Relaxed crystal structures

GeP (P63/mmc), relaxed in r2SCAN+rVV10:
{"group": "P6_3/mmc", "cell": {"a": 3.615, "c": 15.617}, "sites": [["Ge", "4f", "1/3", "2/3", 0.1712], ["P", "4f", "1/3", "2/3", 0.6039]]}

GeP2 (P-421m), relaxed in r2SCAN+rVV10:
{"group": "P-42_1m", "cell": {"a": 5, "c": 4.976}, "sites": [["Ge", "2a", 0, 0, 0], ["P", "4e", 0.1561, 0.6561, 0.2803]]}

GeP2 (I-42m), relaxed in r2SCAN+rVV10:
{"group": "I-42m", "cell": {"a": 4.968, "c": 21.692}, "sites": [["Ge", "8h", 0, 0.5, 0.1338], ["P", "8i", 0.1579, 0.1579, 0.0688], ["P", "8i", 0.1568, 0.1568, 0.3016]]}

GeP2 (Pmc21), relaxed in r2SCAN+rVV10:
{"group": "Pmc2_1", "cell": {"a": 3.494, "b": 7.364, "c": 10.421}, "sites": [["Ge", "2a", 0, 0.9453, 0.093], ["Ge", "2b", 0.5, 0.1814, 0.3069], ["P", "2a", 0, 0.2534, 0.0167], ["P", "2b", 0.5, 0.3732, 0.1269], ["P", "2b", 0.5, 0.8814, 0.2324], ["P", "2a", 0, 0.278, 0.4342]]}

GeAsP (Pmc21), relaxed in r2SCAN+rVV10:
{"group": "Pmc2_1", "cell": {"a": 3.603, "b": 7.637, "c": 10.354}, "sites": [["Ge", "2a", 0, 0.9628, 0.093], ["Ge", "2b", 0.5, 0.1879, 0.3117], ["As", "2a", 0, 0.2694, 0.0037], ["As", "2b", 0.5, 0.4001, 0.1342], ["P", "2b", 0.5, 0.903, 0.231], ["P", "2a", 0, 0.2645, 0.4423]]}

GeAsP (Cmc21), relaxed in r2SCAN+rVV10:
{"group": "Cmc2_1", "cell": {"a": 3.594, "b": 14.804, "c": 10.757}, "sites": [["Ge", "4a", 0, 0.9811, 0.093], ["Ge", "4a", 0, 0.5869, 0.3119], ["As", "4a", 0, 0.1415, 0.0186], ["As", "4a", 0, 0.7032, 0.15], ["P", "4a", 0, 0.4431, 0.2231], ["P", "4a", 0, 0.1277, 0.4364]]}

Ge4As3P5 (Cm), relaxed in r2SCAN+rVV10:
{"group": "Cm", "cell": {"a": 14.715, "b": 3.571, "c": 10.715, "beta": 89.38}, "sites": [["Ge", "2a", 0.9775, 0, 0.093], ["Ge", "2a", 0.5867, 0, 0.3073], ["Ge", "2a", 0.0198, 0, 0.5895], ["Ge", "2a", 0.4123, 0, 0.8104], ["As", "2a", 0.1411, 0, 0.0218], ["As", "2a", 0.8588, 0, 0.5159], ["As", "2a", 0.2961, 0, 0.6486], ["P", "2a", 0.6957, 0, 0.1468], ["P", "2a", 0.4403, 0, 0.2251], ["P", "2a", 0.1299, 0, 0.4312], ["P", "2a", 0.5574, 0, 0.7206], ["P", "2a", 0.8696, 0, 0.9358]]}

Ge4As3P5 (Cm), relaxed in optB86b-vdW:
{"group": "Cm", "cell": {"a": 14.584, "b": 3.591, "c": 10.709, "beta": 89.38}, "sites": [["Ge", "2a", 0.9775, 0, 0.093], ["Ge", "2a", 0.5896, 0, 0.3055], ["Ge", "2a", 0.0244, 0, 0.5893], ["Ge", "2a", 0.414, 0, 0.8086], ["As", "2a", 0.1428, 0, 0.0168], ["As", "2a", 0.862, 0, 0.5105], ["As", "2a", 0.2967, 0, 0.6442], ["P", "2a", 0.6997, 0, 0.1427], ["P", "2a", 0.4393, 0, 0.2272], ["P", "2a", 0.1365, 0, 0.4294], ["P", "2a", 0.5632, 0, 0.7223], ["P", "2a", 0.8677, 0, 0.9343]]}

GeAsP (Pmc21), relaxed in optB86b-vdW:
{"group": "Pmc2_1", "cell": {"a": 3.628, "b": 7.541, "c": 10.334}, "sites": [["Ge", "2a", 0, 0.9574, 0.093], ["Ge", "2b", 0.5, 0.1903, 0.3096], ["As", "2a", 0, 0.2676, -0.0023], ["As", "2b", 0.5, 0.4044, 0.1288], ["P", "2b", 0.5, 0.8961, 0.2334], ["P", "2a", 0, 0.2746, 0.4404]]}
